Relaxed structures: P-3m1 La2O3(0001) on P63mc ZnS(0001)A [4H polytype]

4 cells of La2O3(0001) on 4 of ZnS(0001)A, with [2-1-10] along [11-20]; the film is strained by −3.3% and −3.3% in the plane and +4.1% along its normal. The learned potential PET-MAD placed the film on the substrate, for up to three pairs of terminations. DFT then relaxed up to 6 Å on each side of the interface, with the rest of the substrate held and the rest of the film rigid, and the same atoms of each slab alone.

The strained slab of P-3m1 La2O3(0001) alone (24 La and 36 O atoms), relaxed in r2SCAN+rVV10:
60
Lattice="7.5918 0 0 -3.7959 6.5747 0 0 0 30.24" pbc="T T F"
O 0.033 0.009 6.516
O 3.829 0.009 6.516
O -1.865 3.297 6.516
O 1.931 3.297 6.516
La 1.93 1.105 7.213
La 5.726 1.105 7.213
La 0.032 4.393 7.213
La 3.828 4.392 7.213
O 0.033 2.199 8.782
O 3.83 2.2 8.782
O -1.865 5.488 8.782
O 1.931 5.487 8.782
La 0.032 0.007 10.339
La 3.828 0.007 10.339
La -1.866 3.295 10.339
La 1.93 3.295 10.339
O 1.931 1.103 11.057
O 5.726 1.103 11.057
O 0.033 4.391 11.057
O 3.829 4.391 11.057
O 0.032 0.007 12.847
O 3.828 0.007 12.847
O -1.866 3.294 12.847
O 1.93 3.294 12.847
La 1.93 1.103 13.56
La 5.726 1.103 13.56
La 0.032 4.39 13.56
La 3.828 4.39 13.56
O 0.033 2.199 15.121
O 3.829 2.199 15.121
O -1.865 5.486 15.121
O 1.931 5.486 15.121
La 0.033 0.007 16.682
La 3.829 0.007 16.682
La -1.865 3.295 16.682
La 1.931 3.295 16.682
O 1.931 1.103 17.394
O 5.726 1.103 17.394
O 0.033 4.39 17.394
O 3.828 4.39 17.394
O 0.034 0.008 19.161
O 3.83 0.008 19.161
O -1.864 3.296 19.161
O 1.932 3.296 19.161
La 1.929 1.102 19.888
La 5.724 1.102 19.888
La 0.031 4.389 19.888
La 3.826 4.389 19.888
O 0.037 2.206 21.444
O 3.833 2.206 21.444
O -1.861 5.493 21.444
O 1.935 5.493 21.444
La 0.032 0.006 23.027
La 3.827 0.006 23.027
La -1.867 3.293 23.027
La 1.929 3.293 23.027
O 1.93 1.103 23.738
O 5.726 1.103 23.738
O 0.032 4.39 23.738
O 3.828 4.39 23.738

The interface (24 La, 36 O, 32 S and 32 Zn atoms), relaxed in r2SCAN+rVV10:
124
Lattice="7.5918 0 0 -3.7959 6.5747 0 0 0 57.6" pbc="T T F"
S 3.794 2.159 7.078
S -1.864 5.505 7.081
S 1.863 5.505 7.08
Zn 3.795 0.009 7.957
Zn 2.279 3.515 8.013
Zn 5.309 3.516 8.012
Zn 3.794 6.139 8.012
S -0.002 0.02 10.277
S 3.795 0.003 10.303
S -1.886 3.282 10.276
S 1.881 3.282 10.276
Zn 1.915 1.089 11.061
Zn 5.675 1.089 11.06
Zn -0.002 4.406 11.06
Zn 3.793 4.386 11.073
S 1.898 1.096 13.393
S 5.694 1.096 13.393
S 0 4.383 13.393
S 3.796 4.383 13.393
Zn 0 0 14.173
Zn 3.796 0 14.173
Zn -1.898 3.287 14.173
Zn 1.898 3.287 14.173
S 0 0 16.496
S 3.796 0 16.496
S -1.898 3.287 16.496
S 1.898 3.287 16.496
Zn 0 2.192 17.275
Zn 3.796 2.192 17.275
Zn -1.898 5.479 17.275
Zn 1.898 5.479 17.275
S 0 2.192 19.606
S 3.796 2.192 19.606
S -1.898 5.479 19.606
S 1.898 5.479 19.606
Zn 0 0 20.385
Zn 3.796 0 20.385
Zn -1.898 3.287 20.385
Zn 1.898 3.287 20.385
S 0 0 22.708
S 3.796 0 22.708
S -1.898 3.287 22.708
S 1.898 3.287 22.708
Zn 1.898 1.096 23.488
Zn 5.694 1.096 23.488
Zn 0 4.383 23.488
Zn 3.796 4.383 23.488
S 5.691 1.135 25.795
S 0.083 4.417 25.819
S 3.708 4.417 25.819
S 1.895 1.137 25.86
Zn -1.901 3.38 26.39
Zn -0.016 0.036 26.6
Zn 3.807 0.036 26.599
Zn 1.895 3.271 26.837
S -1.902 3.432 28.644
S -0.033 0.102 28.949
S 3.82 0.102 28.947
Zn -1.902 5.565 29.235
S 1.893 3.232 29.289
Zn 1.893 5.505 29.542
Zn 4.054 2.299 29.949
Zn -0.271 2.298 29.952
S 5.685 1.857 31.443
O -1.906 5.869 33.01
O 1.89 5.766 33.248
O 0.097 2.618 33.42
O 3.683 2.617 33.425
La -0.005 0.373 33.891
La 3.785 0.372 33.89
La -1.905 3.691 33.873
La 1.889 3.707 34.219
O 5.686 1.452 35.52
O -0.095 4.881 35.514
O 3.873 4.882 35.515
O 1.888 1.355 35.553
La -0.032 2.567 37.075
La 3.811 2.568 37.074
La -1.906 5.885 37.072
La 1.89 5.917 37.098
O 1.889 3.684 37.703
O -0.024 0.415 37.839
O 3.803 0.416 37.838
O -1.907 3.661 37.808
O -0.009 2.596 39.596
O 3.787 2.596 39.596
O -1.907 5.884 39.596
O 1.889 5.884 39.596
La -0.009 0.405 40.309
La 3.787 0.405 40.309
La -1.907 3.692 40.309
La 1.889 3.692 40.309
O 1.89 1.501 41.871
O 5.686 1.501 41.871
O -0.008 4.788 41.871
O 3.788 4.788 41.871
La -0.008 2.597 43.431
La 3.788 2.597 43.431
La -1.906 5.884 43.431
La 1.89 5.884 43.431
O -0.009 0.405 44.143
O 3.787 0.405 44.143
O -1.907 3.692 44.143
O 1.889 3.692 44.143
O -0.007 2.598 45.911
O 3.789 2.598 45.911
O -1.905 5.885 45.911
O 1.891 5.885 45.911
La -0.011 0.404 46.638
La 3.785 0.404 46.638
La -1.909 3.691 46.638
La 1.887 3.691 46.638
O 1.894 1.508 48.193
O 5.69 1.508 48.193
O -0.004 4.795 48.193
O 3.792 4.795 48.193
La -0.01 2.595 49.777
La 3.786 2.595 49.777
La -1.908 5.882 49.777
La 1.888 5.882 49.777
O -0.009 0.405 50.487
O 3.787 0.405 50.487
O -1.907 3.692 50.487
O 1.889 3.692 50.487
